Relaxed structures from a DFT study of these cases:
- a single Mo adatom on Ti(0001)
- a 2-atom Mo cluster on Ti(0001)
- a 3-atom Mo cluster on Ti(0001)
- a 4-atom Mo cluster on Ti(0001)
- a 5-atom Mo cluster on Ti(0001)
- a 6-atom Mo cluster on Ti(0001)

They can include metastable forms and reference structures, such as a clean host or a free molecule. Learned potentials proposed many of the starting structures, and made any amorphous part.

A slab (Mo4Ti64, net moment 12.1 μB), relaxed in PBEsol with the first 32 atoms held:
68
Lattice="11.6044 0 0 5.8022 10.0497 0 0 0 25.1666" pbc="T T F"
Ti 0 0 1.982
Ti 2.901 0 1.982
Ti 5.802 0 1.982
Ti 8.703 0 1.982
Ti 1.45 2.512 1.982
Ti 4.352 2.512 1.982
Ti 7.253 2.512 1.982
Ti 10.154 2.512 1.982
Ti 2.901 5.025 1.982
Ti 5.802 5.025 1.982
Ti 8.703 5.025 1.982
Ti 11.604 5.025 1.982
Ti 4.352 7.537 1.982
Ti 7.253 7.537 1.982
Ti 10.154 7.537 1.982
Ti 13.055 7.537 1.982
Ti 2.901 1.675 4.273
Ti 5.802 1.675 4.273
Ti 8.703 1.675 4.273
Ti 11.604 1.675 4.273
Ti 4.352 4.187 4.273
Ti 7.253 4.187 4.273
Ti 10.154 4.187 4.273
Ti 13.055 4.187 4.273
Ti 5.802 6.7 4.273
Ti 8.703 6.7 4.273
Ti 11.604 6.7 4.273
Ti 14.506 6.7 4.273
Ti 7.253 9.212 4.273
Ti 10.154 9.212 4.273
Ti 13.055 9.212 4.273
Ti 15.956 9.212 4.273
Ti 4.353 7.479 6.506
Ti 5.87 10.04 6.498
Ti 14.438 10.04 6.497
Ti 2.977 0.058 6.632
Ti 5.725 0.06 6.632
Ti 10.154 2.402 6.644
Ti 7.292 7.488 6.598
Ti 13.016 7.488 6.596
Ti 7.271 2.499 6.714
Ti 13.036 2.499 6.714
Ti 4.352 2.619 6.683
Ti 5.812 5.029 6.662
Ti 8.735 4.996 6.737
Ti 11.573 4.998 6.738
Ti 14.498 5.029 6.662
Ti 10.155 7.614 6.743
Ti 15.955 9.275 8.641
Ti 7.359 9.236 8.674
Ti 12.946 9.236 8.673
Ti 5.809 6.857 8.85
Ti 14.497 6.857 8.848
Ti 8.69 1.559 8.927
Ti 11.616 1.559 8.928
Ti 2.976 1.728 8.867
Ti 5.727 1.729 8.868
Ti 10.154 3.988 8.89
Ti 7.222 4.227 8.863
Ti 13.087 4.227 8.864
Ti 4.352 4.352 8.888
Ti 8.721 6.7 8.875
Ti 11.587 6.702 8.877
Ti 10.153 9.259 8.96
Mo 5.834 9.185 10.706
Mo 14.469 9.183 10.706
Mo 10.152 1.115 10.833
Mo 4.348 7.207 10.779

A slab (Mo4Ti64, net moment 8.5 μB), relaxed in PBEsol with the first 32 atoms held:
68
Lattice="11.6044 0 0 5.8022 10.0497 0 0 0 25.1666" pbc="T T F"
Ti 0 0 1.982
Ti 2.901 0 1.982
Ti 5.802 0 1.982
Ti 8.703 0 1.982
Ti 1.45 2.512 1.982
Ti 4.352 2.512 1.982
Ti 7.253 2.512 1.982
Ti 10.154 2.512 1.982
Ti 2.901 5.025 1.982
Ti 5.802 5.025 1.982
Ti 8.703 5.025 1.982
Ti 11.604 5.025 1.982
Ti 4.352 7.537 1.982
Ti 7.253 7.537 1.982
Ti 10.154 7.537 1.982
Ti 13.055 7.537 1.982
Ti 2.901 1.675 4.273
Ti 5.802 1.675 4.273
Ti 8.703 1.675 4.273
Ti 11.604 1.675 4.273
Ti 4.352 4.187 4.273
Ti 7.253 4.187 4.273
Ti 10.154 4.187 4.273
Ti 13.055 4.187 4.273
Ti 5.802 6.7 4.273
Ti 8.703 6.7 4.273
Ti 11.604 6.7 4.273
Ti 14.506 6.7 4.273
Ti 7.253 9.212 4.273
Ti 10.154 9.212 4.273
Ti 13.055 9.212 4.273
Ti 15.956 9.212 4.273
Ti 11.606 5.025 6.479
Ti 1.451 2.424 6.569
Ti 10.158 2.424 6.569
Ti 2.98 5.074 6.569
Ti 8.629 5.072 6.569
Ti 4.386 7.557 6.606
Ti 7.223 7.558 6.605
Ti 10.077 7.582 6.568
Ti 13.137 7.582 6.569
Ti 5.806 10.015 6.606
Ti 2.964 0.036 6.774
Ti 8.647 0.036 6.772
Ti 4.259 2.57 6.756
Ti 7.35 2.569 6.756
Ti 5.806 4.96 6.772
Ti 11.608 9.94 6.756
Ti 11.609 1.643 8.741
Ti 10.129 4.174 8.656
Ti 13.087 4.174 8.658
Ti 8.677 6.72 8.739
Ti 11.608 6.735 8.655
Ti 14.541 6.721 8.743
Ti 5.805 1.676 8.776
Ti 5.808 6.714 8.832
Ti 7.248 9.209 8.833
Ti 15.971 9.21 8.83
Ti 2.801 1.732 8.975
Ti 8.811 1.73 8.976
Ti 4.26 4.256 8.975
Ti 7.355 4.253 8.977
Ti 10.155 9.097 8.978
Ti 13.068 9.099 8.976
Mo 11.604 3.379 10.612
Mo 10.174 5.854 10.61
Mo 13.032 5.854 10.611
Mo 11.604 5.03 12.209

A slab (Mo4Ti64, net moment 11.6 μB), relaxed in PBEsol with the first 32 atoms held:
68
Lattice="11.6044 0 0 5.8022 10.0497 0 0 0 25.1666" pbc="T T F"
Ti 0 0 1.982
Ti 2.901 0 1.982
Ti 5.802 0 1.982
Ti 8.703 0 1.982
Ti 1.45 2.512 1.982
Ti 4.352 2.512 1.982
Ti 7.253 2.512 1.982
Ti 10.154 2.512 1.982
Ti 2.901 5.025 1.982
Ti 5.802 5.025 1.982
Ti 8.703 5.025 1.982
Ti 11.604 5.025 1.982
Ti 4.352 7.537 1.982
Ti 7.253 7.537 1.982
Ti 10.154 7.537 1.982
Ti 13.055 7.537 1.982
Ti 2.901 1.675 4.273
Ti 5.802 1.675 4.273
Ti 8.703 1.675 4.273
Ti 11.604 1.675 4.273
Ti 4.352 4.187 4.273
Ti 7.253 4.187 4.273
Ti 10.154 4.187 4.273
Ti 13.055 4.187 4.273
Ti 5.802 6.7 4.273
Ti 8.703 6.7 4.273
Ti 11.604 6.7 4.273
Ti 14.506 6.7 4.273
Ti 7.253 9.212 4.273
Ti 10.154 9.212 4.273
Ti 13.055 9.212 4.273
Ti 15.956 9.212 4.273
Ti 0.15 0.058 6.503
Ti 8.602 0.055 6.543
Ti 1.474 2.511 6.505
Ti 10.116 2.479 6.495
Ti 11.639 4.949 6.631
Ti 4.35 7.385 6.59
Ti 4.393 2.512 6.675
Ti 7.227 2.571 6.677
Ti 8.651 5.04 6.672
Ti 14.475 4.999 6.68
Ti 5.872 5.068 6.676
Ti 10.194 7.49 6.739
Ti 7.166 7.631 6.732
Ti 13.127 7.566 6.726
Ti 8.762 9.944 6.668
Ti 11.62 10.021 6.782
Ti 15.935 9.218 8.445
Ti 2.823 1.677 8.735
Mo 11.416 1.904 8.692
Ti 4.407 4.237 8.819
Ti 10.104 4.241 8.804
Ti 8.633 6.788 8.84
Ti 5.795 1.678 8.904
Ti 8.656 1.653 8.851
Ti 13.088 4.13 8.876
Ti 7.219 4.191 8.939
Ti 11.672 6.602 8.858
Ti 14.53 6.686 8.917
Ti 5.766 6.757 8.906
Ti 10.084 9.214 8.907
Ti 13.18 9.221 8.945
Ti 7.062 9.482 8.958
Ti 10.361 0.113 10.685
Mo 12.567 1.673 10.71
Mo 11.566 3.932 10.845
Mo 9.774 2.489 10.971

A slab (Mo4Ti64, net moment 8.4 μB), relaxed in r2SCAN+rVV10 with the first 32 atoms held:
68
Lattice="11.712 0 0 5.856 10.1429 0 0 0 25.4" pbc="T T F"
Ti 0 0 2
Ti 2.928 0 2
Ti 5.856 0 2
Ti 8.784 0 2
Ti 1.464 2.535 2
Ti 4.392 2.535 2
Ti 7.32 2.535 2
Ti 10.248 2.535 2
Ti 2.928 5.072 2
Ti 5.856 5.072 2
Ti 8.784 5.072 2
Ti 11.712 5.072 2
Ti 4.392 7.607 2
Ti 7.32 7.607 2
Ti 10.248 7.607 2
Ti 13.176 7.607 2
Ti 2.928 1.691 4.313
Ti 5.856 1.691 4.313
Ti 8.784 1.691 4.313
Ti 11.712 1.691 4.313
Ti 4.392 4.226 4.313
Ti 7.32 4.226 4.313
Ti 10.248 4.226 4.313
Ti 13.176 4.226 4.313
Ti 5.856 6.762 4.313
Ti 8.784 6.762 4.313
Ti 11.712 6.762 4.313
Ti 14.64 6.762 4.313
Ti 7.32 9.297 4.313
Ti 10.248 9.297 4.313
Ti 13.176 9.297 4.313
Ti 16.104 9.297 4.313
Ti 0.04 0.023 6.61
Ti 8.744 0.023 6.61
Ti 4.392 7.563 6.646
Ti 2.996 0.046 6.743
Ti 5.787 0.047 6.742
Ti 7.326 7.567 6.708
Ti 13.169 7.567 6.707
Ti 7.353 2.519 6.806
Ti 10.248 2.453 6.761
Ti 13.142 2.519 6.806
Ti 4.392 2.627 6.818
Ti 5.86 5.081 6.799
Ti 8.818 5.058 6.808
Ti 11.678 5.058 6.809
Ti 14.635 5.08 6.799
Ti 10.248 7.672 6.823
Ti 7.351 9.319 8.786
Ti 13.144 9.319 8.783
Ti 16.104 9.342 8.779
Ti 2.951 1.722 8.995
Ti 5.833 1.722 8.996
Ti 10.248 4.064 9.043
Ti 7.321 4.249 8.996
Ti 13.174 4.249 8.997
Ti 8.792 6.775 8.996
Ti 11.704 6.776 8.997
Ti 5.846 6.892 9.022
Ti 14.649 6.892 9.021
Ti 8.77 1.559 9.072
Ti 11.725 1.559 9.073
Ti 4.392 4.372 9.073
Ti 10.248 9.311 9.082
Mo 5.845 9.274 10.93
Mo 14.645 9.274 10.928
Mo 10.246 1.104 11.022
Mo 4.389 7.293 10.998

A slab (Mo4Ti64, net moment 10.6 μB), relaxed in RPBE with the first 32 atoms held:
68
Lattice="11.8676 0 0 5.9338 10.2777 0 0 0 25.7376" pbc="T T F"
Ti 0 0 2.027
Ti 2.967 0 2.027
Ti 5.934 0 2.027
Ti 8.9 0 2.027
Ti 1.483 2.569 2.027
Ti 4.451 2.569 2.027
Ti 7.418 2.569 2.027
Ti 10.384 2.569 2.027
Ti 2.967 5.139 2.027
Ti 5.934 5.139 2.027
Ti 8.9 5.139 2.027
Ti 11.867 5.139 2.027
Ti 4.451 7.708 2.027
Ti 7.418 7.708 2.027
Ti 10.384 7.708 2.027
Ti 13.351 7.708 2.027
Ti 2.967 1.713 4.37
Ti 5.934 1.713 4.37
Ti 8.9 1.713 4.37
Ti 11.867 1.713 4.37
Ti 4.451 4.282 4.37
Ti 7.418 4.282 4.37
Ti 10.384 4.282 4.37
Ti 13.351 4.282 4.37
Ti 5.934 6.852 4.37
Ti 8.9 6.852 4.37
Ti 11.867 6.852 4.37
Ti 14.835 6.852 4.37
Ti 7.418 9.421 4.37
Ti 10.384 9.421 4.37
Ti 13.351 9.421 4.37
Ti 16.318 9.421 4.37
Ti 0.049 0.003 6.669
Ti 8.853 0.003 6.668
Ti 4.45 7.666 6.683
Ti 3.034 0.054 6.797
Ti 5.867 0.056 6.796
Ti 10.384 2.476 6.809
Ti 14.835 5.15 6.84
Ti 5.934 5.151 6.841
Ti 7.437 7.665 6.764
Ti 13.331 7.665 6.762
Ti 7.439 2.553 6.871
Ti 13.329 2.552 6.871
Ti 4.45 2.663 6.857
Ti 8.935 5.121 6.88
Ti 11.833 5.122 6.88
Ti 10.385 7.776 6.873
Ti 7.493 9.444 8.886
Ti 13.274 9.444 8.884
Ti 16.317 9.475 8.884
Ti 8.895 1.592 9.147
Ti 11.872 1.592 9.148
Ti 3.019 1.754 9.068
Ti 5.881 1.754 9.068
Ti 10.384 4.105 9.094
Ti 7.407 4.317 9.06
Ti 13.362 4.317 9.06
Ti 4.45 4.422 9.107
Ti 8.922 6.865 9.064
Ti 11.847 6.865 9.065
Ti 5.921 7.002 9.091
Ti 14.846 7.001 9.09
Ti 10.385 9.439 9.142
Mo 5.941 9.406 10.997
Mo 14.821 9.405 10.996
Mo 10.382 1.129 11.11
Mo 4.448 7.405 11.077

A slab (Mo4Ti64, net moment 10.4 μB), relaxed in r2SCAN+rVV10 with the first 32 atoms held:
68
Lattice="11.712 0 0 5.856 10.1429 0 0 0 25.4" pbc="T T F"
Ti 0 0 2
Ti 2.928 0 2
Ti 5.856 0 2
Ti 8.784 0 2
Ti 1.464 2.535 2
Ti 4.392 2.535 2
Ti 7.32 2.535 2
Ti 10.248 2.535 2
Ti 2.928 5.072 2
Ti 5.856 5.072 2
Ti 8.784 5.072 2
Ti 11.712 5.072 2
Ti 4.392 7.607 2
Ti 7.32 7.607 2
Ti 10.248 7.607 2
Ti 13.176 7.607 2
Ti 2.928 1.691 4.313
Ti 5.856 1.691 4.313
Ti 8.784 1.691 4.313
Ti 11.712 1.691 4.313
Ti 4.392 4.226 4.313
Ti 7.32 4.226 4.313
Ti 10.248 4.226 4.313
Ti 13.176 4.226 4.313
Ti 5.856 6.762 4.313
Ti 8.784 6.762 4.313
Ti 11.712 6.762 4.313
Ti 14.64 6.762 4.313
Ti 7.32 9.297 4.313
Ti 10.248 9.297 4.313
Ti 13.176 9.297 4.313
Ti 16.104 9.297 4.313
Ti 11.712 5.071 6.598
Ti 1.472 2.485 6.685
Ti 10.239 2.485 6.685
Ti 2.976 5.089 6.685
Ti 8.736 5.089 6.685
Ti 10.209 7.64 6.685
Ti 13.216 7.64 6.685
Ti 2.95 0.013 6.841
Ti 8.762 0.013 6.841
Ti 5.856 5.046 6.841
Ti 4.419 7.622 6.758
Ti 7.293 7.623 6.758
Ti 5.856 10.112 6.758
Ti 4.349 2.561 6.853
Ti 7.363 2.561 6.853
Ti 11.712 10.093 6.853
Ti 10.252 4.228 8.81
Ti 13.173 4.228 8.809
Ti 11.712 6.758 8.809
Ti 11.712 1.701 8.873
Ti 8.793 6.757 8.873
Ti 14.631 6.757 8.873
Ti 5.856 1.69 8.993
Ti 5.856 6.76 9.001
Ti 7.321 9.298 9.001
Ti 16.103 9.299 9.001
Ti 2.833 1.725 9.081
Ti 8.878 1.725 9.081
Ti 4.315 4.291 9.081
Ti 7.397 4.291 9.081
Ti 10.231 9.198 9.081
Ti 13.193 9.199 9.081
Mo 11.712 3.41 10.803
Mo 10.273 5.902 10.802
Mo 13.151 5.902 10.802
Mo 11.712 5.072 12.383

A slab (Mo4Ti64, net moment 11.1 μB), relaxed in RPBE with the first 32 atoms held:
68
Lattice="11.8676 0 0 5.9338 10.2777 0 0 0 25.7376" pbc="T T F"
Ti 0 0 2.027
Ti 2.967 0 2.027
Ti 5.934 0 2.027
Ti 8.9 0 2.027
Ti 1.483 2.569 2.027
Ti 4.451 2.569 2.027
Ti 7.418 2.569 2.027
Ti 10.384 2.569 2.027
Ti 2.967 5.139 2.027
Ti 5.934 5.139 2.027
Ti 8.9 5.139 2.027
Ti 11.867 5.139 2.027
Ti 4.451 7.708 2.027
Ti 7.418 7.708 2.027
Ti 10.384 7.708 2.027
Ti 13.351 7.708 2.027
Ti 2.967 1.713 4.37
Ti 5.934 1.713 4.37
Ti 8.9 1.713 4.37
Ti 11.867 1.713 4.37
Ti 4.451 4.282 4.37
Ti 7.418 4.282 4.37
Ti 10.384 4.282 4.37
Ti 13.351 4.282 4.37
Ti 5.934 6.852 4.37
Ti 8.9 6.852 4.37
Ti 11.867 6.852 4.37
Ti 14.835 6.852 4.37
Ti 7.418 9.421 4.37
Ti 10.384 9.421 4.37
Ti 13.351 9.421 4.37
Ti 16.318 9.421 4.37
Ti 1.49 2.51 6.738
Ti 10.377 2.51 6.738
Ti 11.868 5.139 6.672
Ti 3.022 5.162 6.738
Ti 8.846 5.162 6.738
Ti 10.336 7.744 6.738
Ti 13.399 7.744 6.738
Ti 4.482 7.726 6.796
Ti 7.386 7.726 6.796
Ti 5.934 10.241 6.795
Ti 2.999 0.018 6.909
Ti 8.869 0.018 6.909
Ti 4.386 2.607 6.915
Ti 7.481 2.606 6.915
Ti 5.934 5.102 6.909
Ti 11.868 10.203 6.915
Ti 11.867 1.705 8.939
Ti 10.371 4.274 8.914
Ti 13.365 4.274 8.913
Ti 8.895 6.855 8.939
Ti 11.867 6.868 8.914
Ti 14.841 6.855 8.938
Ti 5.933 1.713 9.026
Ti 5.934 6.857 9.057
Ti 7.413 9.418 9.057
Ti 16.323 9.418 9.057
Ti 2.867 1.745 9.151
Ti 8.999 1.745 9.15
Ti 4.373 4.353 9.151
Ti 7.495 4.352 9.15
Ti 10.362 9.319 9.15
Ti 13.373 9.319 9.15
Mo 11.869 3.464 10.919
Mo 10.418 5.976 10.919
Mo 13.318 5.976 10.918
Mo 11.869 5.138 12.528

A slab (Mo5Ti64, net moment 11.1 μB), relaxed in PBEsol with the first 32 atoms held:
69
Lattice="11.6044 0 0 5.8022 10.0497 0 0 0 25.1666" pbc="T T F"
Ti 0 0 1.982
Ti 2.901 0 1.982
Ti 5.802 0 1.982
Ti 8.703 0 1.982
Ti 1.45 2.512 1.982
Ti 4.352 2.512 1.982
Ti 7.253 2.512 1.982
Ti 10.154 2.512 1.982
Ti 2.901 5.025 1.982
Ti 5.802 5.025 1.982
Ti 8.703 5.025 1.982
Ti 11.604 5.025 1.982
Ti 4.352 7.537 1.982
Ti 7.253 7.537 1.982
Ti 10.154 7.537 1.982
Ti 13.055 7.537 1.982
Ti 2.901 1.675 4.273
Ti 5.802 1.675 4.273
Ti 8.703 1.675 4.273
Ti 11.604 1.675 4.273
Ti 4.352 4.187 4.273
Ti 7.253 4.187 4.273
Ti 10.154 4.187 4.273
Ti 13.055 4.187 4.273
Ti 5.802 6.7 4.273
Ti 8.703 6.7 4.273
Ti 11.604 6.7 4.273
Ti 14.506 6.7 4.273
Ti 7.253 9.212 4.273
Ti 10.154 9.212 4.273
Ti 13.055 9.212 4.273
Ti 15.956 9.212 4.273
Ti 2.963 0.02 6.504
Ti 4.35 7.479 6.516
Ti 5.823 10.032 6.474
Ti 14.442 10.034 6.515
Ti 10.124 2.429 6.636
Ti 12.999 2.554 6.602
Ti 5.78 5.051 6.639
Ti 7.291 7.458 6.584
Ti 13 7.511 6.623
Ti 5.7 0.095 6.667
Ti 7.291 2.463 6.716
Ti 4.476 2.645 6.682
Ti 8.763 5.029 6.736
Ti 11.596 4.987 6.749
Ti 14.471 4.973 6.725
Ti 10.132 7.656 6.784
Ti 7.411 9.251 8.625
Ti 2.974 1.783 8.679
Ti 12.954 9.265 8.713
Ti 15.976 9.26 8.659
Ti 7.219 4.22 8.809
Ti 5.805 6.849 8.833
Ti 11.701 1.568 8.872
Ti 10.148 4.021 8.9
Ti 4.378 4.39 8.944
Ti 8.723 6.695 8.921
Ti 11.567 6.694 8.872
Ti 14.473 6.857 8.867
Ti 8.748 1.542 8.961
Ti 5.824 1.726 8.975
Ti 13.07 4.14 8.956
Ti 10.056 9.388 9.009
Mo 1.998 0.829 10.545
Mo 4.342 7.21 10.791
Mo 5.921 9.175 10.773
Mo 14.539 9.182 10.752
Mo 10.318 1.099 10.862

A slab (Mo5Ti64, net moment 11.4 μB), relaxed in PBEsol with the first 32 atoms held:
69
Lattice="11.6044 0 0 5.8022 10.0497 0 0 0 25.1666" pbc="T T F"
Ti 0 0 1.982
Ti 2.901 0 1.982
Ti 5.802 0 1.982
Ti 8.703 0 1.982
Ti 1.45 2.512 1.982
Ti 4.352 2.512 1.982
Ti 7.253 2.512 1.982
Ti 10.154 2.512 1.982
Ti 2.901 5.025 1.982
Ti 5.802 5.025 1.982
Ti 8.703 5.025 1.982
Ti 11.604 5.025 1.982
Ti 4.352 7.537 1.982
Ti 7.253 7.537 1.982
Ti 10.154 7.537 1.982
Ti 13.055 7.537 1.982
Ti 2.901 1.675 4.273
Ti 5.802 1.675 4.273
Ti 8.703 1.675 4.273
Ti 11.604 1.675 4.273
Ti 4.352 4.187 4.273
Ti 7.253 4.187 4.273
Ti 10.154 4.187 4.273
Ti 13.055 4.187 4.273
Ti 5.802 6.7 4.273
Ti 8.703 6.7 4.273
Ti 11.604 6.7 4.273
Ti 14.506 6.7 4.273
Ti 7.253 9.212 4.273
Ti 10.154 9.212 4.273
Ti 13.055 9.212 4.273
Ti 15.956 9.212 4.273
Ti 4.28 2.46 6.481
Ti 7.268 2.603 6.545
Ti 5.823 5.07 6.469
Ti 11.599 9.976 6.499
Ti 2.833 0.001 6.569
Ti 14.491 5.066 6.622
Ti 10.199 7.406 6.645
Ti 8.606 0.064 6.672
Ti 1.463 2.499 6.671
Ti 10.122 2.482 6.724
Ti 11.679 4.944 6.668
Ti 8.753 5.073 6.671
Ti 7.4 7.549 6.71
Ti 15.902 7.579 6.68
Ti 13.093 7.534 6.779
Ti 5.782 9.982 6.799
Ti 10.129 9.1 8.64
Ti 5.845 1.614 8.664
Ti 4.519 4.044 8.663
Ti 5.861 6.756 8.719
Ti 3.003 1.561 8.838
Ti 7.284 4.312 8.778
Ti 11.652 1.688 8.879
Ti 13.224 4.103 8.883
Ti 10.244 4.201 8.855
Ti 11.631 6.559 8.874
Ti 7.354 9.206 8.944
Ti 15.768 9.253 8.923
Ti 8.593 1.729 8.951
Ti 14.675 6.549 8.964
Ti 8.771 6.694 9.039
Ti 12.945 9.231 8.974
Mo 5.416 5.346 10.547
Mo 4.96 0.411 10.71
Mo 4.029 2.766 10.759
Mo 6.464 2.992 10.802
Mo 7.391 0.668 10.873

A slab (Mo5Ti64, net moment 11.7 μB), relaxed in PBEsol with the first 32 atoms held:
69
Lattice="11.6044 0 0 5.8022 10.0497 0 0 0 25.1666" pbc="T T F"
Ti 0 0 1.982
Ti 2.901 0 1.982
Ti 5.802 0 1.982
Ti 8.703 0 1.982
Ti 1.45 2.512 1.982
Ti 4.352 2.512 1.982
Ti 7.253 2.512 1.982
Ti 10.154 2.512 1.982
Ti 2.901 5.025 1.982
Ti 5.802 5.025 1.982
Ti 8.703 5.025 1.982
Ti 11.604 5.025 1.982
Ti 4.352 7.537 1.982
Ti 7.253 7.537 1.982
Ti 10.154 7.537 1.982
Ti 13.055 7.537 1.982
Ti 2.901 1.675 4.273
Ti 5.802 1.675 4.273
Ti 8.703 1.675 4.273
Ti 11.604 1.675 4.273
Ti 4.352 4.187 4.273
Ti 7.253 4.187 4.273
Ti 10.154 4.187 4.273
Ti 13.055 4.187 4.273
Ti 5.802 6.7 4.273
Ti 8.703 6.7 4.273
Ti 11.604 6.7 4.273
Ti 14.506 6.7 4.273
Ti 7.253 9.212 4.273
Ti 10.154 9.212 4.273
Ti 13.055 9.212 4.273
Ti 15.956 9.212 4.273
Ti 5.741 4.977 6.49
Ti 8.625 5.079 6.515
Ti 10.157 2.409 6.628
Ti 4.228 2.527 6.558
Ti 7.362 2.608 6.56
Ti 11.704 5.094 6.65
Ti 14.488 5.066 6.587
Ti 7.354 7.555 6.564
Ti 15.853 7.623 6.592
Ti 11.615 9.948 6.609
Ti 2.933 0.017 6.73
Ti 10.188 7.48 6.677
Ti 13.066 7.591 6.667
Ti 8.651 0.124 6.802
Ti 13.015 2.511 6.829
Ti 5.828 9.971 6.752
Ti 5.824 1.696 8.54
Ti 10.156 4.189 8.581
Ti 5.759 6.817 8.652
Ti 4.324 4.075 8.758
Ti 14.532 6.636 8.818
Ti 11.44 1.656 8.907
Ti 13.114 4.228 8.931
Ti 7.113 4.448 8.925
Ti 8.805 6.673 8.886
Ti 11.677 6.714 8.912
Ti 7.301 9.129 8.88
Ti 10.2 9.199 8.887
Ti 13.041 9.249 8.903
Ti 15.923 9.209 8.933
Ti 2.98 1.645 8.955
Ti 8.549 1.948 9.076
Mo 6.113 2.836 10.588
Mo 8.829 4.35 10.612
Mo 4.843 5.445 10.667
Mo 7.203 6.785 10.735
Mo 6.81 4.723 11.914

A slab (Mo5Ti64, net moment 11 μB), relaxed in PBEsol with the first 32 atoms held:
69
Lattice="11.6044 0 0 5.8022 10.0497 0 0 0 25.1666" pbc="T T F"
Ti 0 0 1.982
Ti 2.901 0 1.982
Ti 5.802 0 1.982
Ti 8.703 0 1.982
Ti 1.45 2.512 1.982
Ti 4.352 2.512 1.982
Ti 7.253 2.512 1.982
Ti 10.154 2.512 1.982
Ti 2.901 5.025 1.982
Ti 5.802 5.025 1.982
Ti 8.703 5.025 1.982
Ti 11.604 5.025 1.982
Ti 4.352 7.537 1.982
Ti 7.253 7.537 1.982
Ti 10.154 7.537 1.982
Ti 13.055 7.537 1.982
Ti 2.901 1.675 4.273
Ti 5.802 1.675 4.273
Ti 8.703 1.675 4.273
Ti 11.604 1.675 4.273
Ti 4.352 4.187 4.273
Ti 7.253 4.187 4.273
Ti 10.154 4.187 4.273
Ti 13.055 4.187 4.273
Ti 5.802 6.7 4.273
Ti 8.703 6.7 4.273
Ti 11.604 6.7 4.273
Ti 14.506 6.7 4.273
Ti 7.253 9.212 4.273
Ti 10.154 9.212 4.273
Ti 13.055 9.212 4.273
Ti 15.956 9.212 4.273
Ti 7.172 2.622 6.481
Ti 14.52 10.01 6.53
Ti 2.803 0.019 6.616
Ti 5.965 0.062 6.595
Ti 4.372 2.374 6.56
Ti 10.192 2.555 6.596
Ti 8.734 5.009 6.614
Ti 14.383 5.042 6.619
Ti 5.845 5.153 6.562
Ti 10.155 7.43 6.609
Ti 5.829 10.037 6.612
Ti 11.63 4.994 6.709
Ti 4.338 7.426 6.664
Ti 1.55 2.529 6.78
Ti 7.237 7.58 6.849
Ti 13.032 7.619 6.77
Ti 10.142 9.177 8.546
Ti 4.35 4.179 8.619
Ti 8.576 1.69 8.679
Ti 7.138 4.275 8.732
Ti 15.967 9.125 8.689
Ti 11.466 1.615 8.833
Mo 5.898 1.667 8.864
Ti 10.078 4.154 8.87
Ti 13.043 4.201 8.93
Ti 14.476 6.61 8.903
Ti 8.727 6.651 8.912
Ti 11.551 6.71 8.905
Ti 3.168 1.65 8.96
Ti 5.752 6.641 8.998
Ti 7.255 9.345 8.963
Ti 13.151 9.255 9.128
Mo 9.692 0.451 10.559
Mo 5.393 3.065 10.709
Mo 7.801 3.098 10.746
Ti 10.792 10.014 10.741
Mo 7.325 0.77 11.126

A slab (Mo5Ti64, net moment 11.8 μB), relaxed in r2SCAN+rVV10 with the first 32 atoms held:
69
Lattice="11.712 0 0 5.856 10.1429 0 0 0 25.4" pbc="T T F"
Ti 0 0 2
Ti 2.928 0 2
Ti 5.856 0 2
Ti 8.784 0 2
Ti 1.464 2.535 2
Ti 4.392 2.535 2
Ti 7.32 2.535 2
Ti 10.248 2.535 2
Ti 2.928 5.072 2
Ti 5.856 5.072 2
Ti 8.784 5.072 2
Ti 11.712 5.072 2
Ti 4.392 7.607 2
Ti 7.32 7.607 2
Ti 10.248 7.607 2
Ti 13.176 7.607 2
Ti 2.928 1.691 4.313
Ti 5.856 1.691 4.313
Ti 8.784 1.691 4.313
Ti 11.712 1.691 4.313
Ti 4.392 4.226 4.313
Ti 7.32 4.226 4.313
Ti 10.248 4.226 4.313
Ti 13.176 4.226 4.313
Ti 5.856 6.762 4.313
Ti 8.784 6.762 4.313
Ti 11.712 6.762 4.313
Ti 14.64 6.762 4.313
Ti 7.32 9.297 4.313
Ti 10.248 9.297 4.313
Ti 13.176 9.297 4.313
Ti 16.104 9.297 4.313
Ti 0.017 0.005 6.583
Ti 2.993 0.016 6.606
Ti 8.734 0.001 6.621
Ti 4.385 7.547 6.632
Ti 10.229 2.452 6.742
Ti 13.104 2.548 6.705
Ti 7.323 7.546 6.688
Ti 13.157 7.583 6.719
Ti 5.775 0.069 6.79
Ti 7.363 2.499 6.831
Ti 4.462 2.637 6.782
Ti 2.912 5.041 6.841
Ti 5.858 5.074 6.787
Ti 8.83 5.074 6.809
Ti 11.695 5.059 6.837
Ti 10.233 7.712 6.864
Ti 7.431 9.344 8.737
Ti 2.956 1.768 8.808
Ti 13.123 9.334 8.834
Ti 16.119 9.32 8.781
Ti 11.79 1.552 9.031
Ti 10.245 4.061 9.044
Ti 7.345 4.249 8.979
Ti 8.79 6.775 9.029
Ti 11.688 6.793 9.005
Ti 5.849 6.887 8.971
Ti 14.616 6.889 9.02
Ti 8.822 1.53 9.094
Ti 5.848 1.74 9.086
Ti 13.183 4.171 9.083
Ti 4.408 4.381 9.102
Ti 10.147 9.451 9.146
Mo 2.041 0.795 10.703
Mo 14.698 9.24 10.935
Mo 5.964 9.26 10.936
Mo 10.4 1.069 11.035
Mo 4.396 7.275 10.96
